Relaxed structures from a DFT study of RuI3 (Pmmn)

They can include metastable forms and reference structures, such as a clean host or a free molecule. Learned potentials proposed many of the starting structures, and made any amorphous part.

A crystal (RuI3), relaxed in rev-vdW-DF2:
{"group": "P3_112", "cell": {"a": 6.84, "c": 19.202}, "sites": [["I", "6c", 0.1913, 0.4178, 0.4204], ["I", "6c", 0.2269, 0.0977, 0.2457], ["I", "6c", 0.5467, 0.1284, 0.4213], ["Ru", "3b", 0.2132, 0.1066, 0.5], ["Ru", "3b", 0.56, 0.1199, "1/6"]]}

A crystal (RuI3), relaxed in rev-vdW-DF2:
{"group": "Pmmn", "origin": 2, "cell": {"a": 6.226, "b": 12.184, "c": 7.025}, "sites": [["I", "2a", 0.25, 0.25, 0.5812], ["I", "2b", 0.25, 0.75, 0.0436], ["I", "4e", 0.25, 0.0884, 0.0999], ["I", "4e", 0.25, 0.5995, 0.589], ["Ru", "4f", 0.0264, 0.25, 0.2594]]}

A crystal (RuI3), relaxed in rev-vdW-DF2:
{"group": "P6_3/mcm", "cell": {"a": 6.992, "c": 6.154}, "sites": [["I", "6g", 0, 0.3163, 0.25], ["Ru", "2b", 0, 0, 0]]}
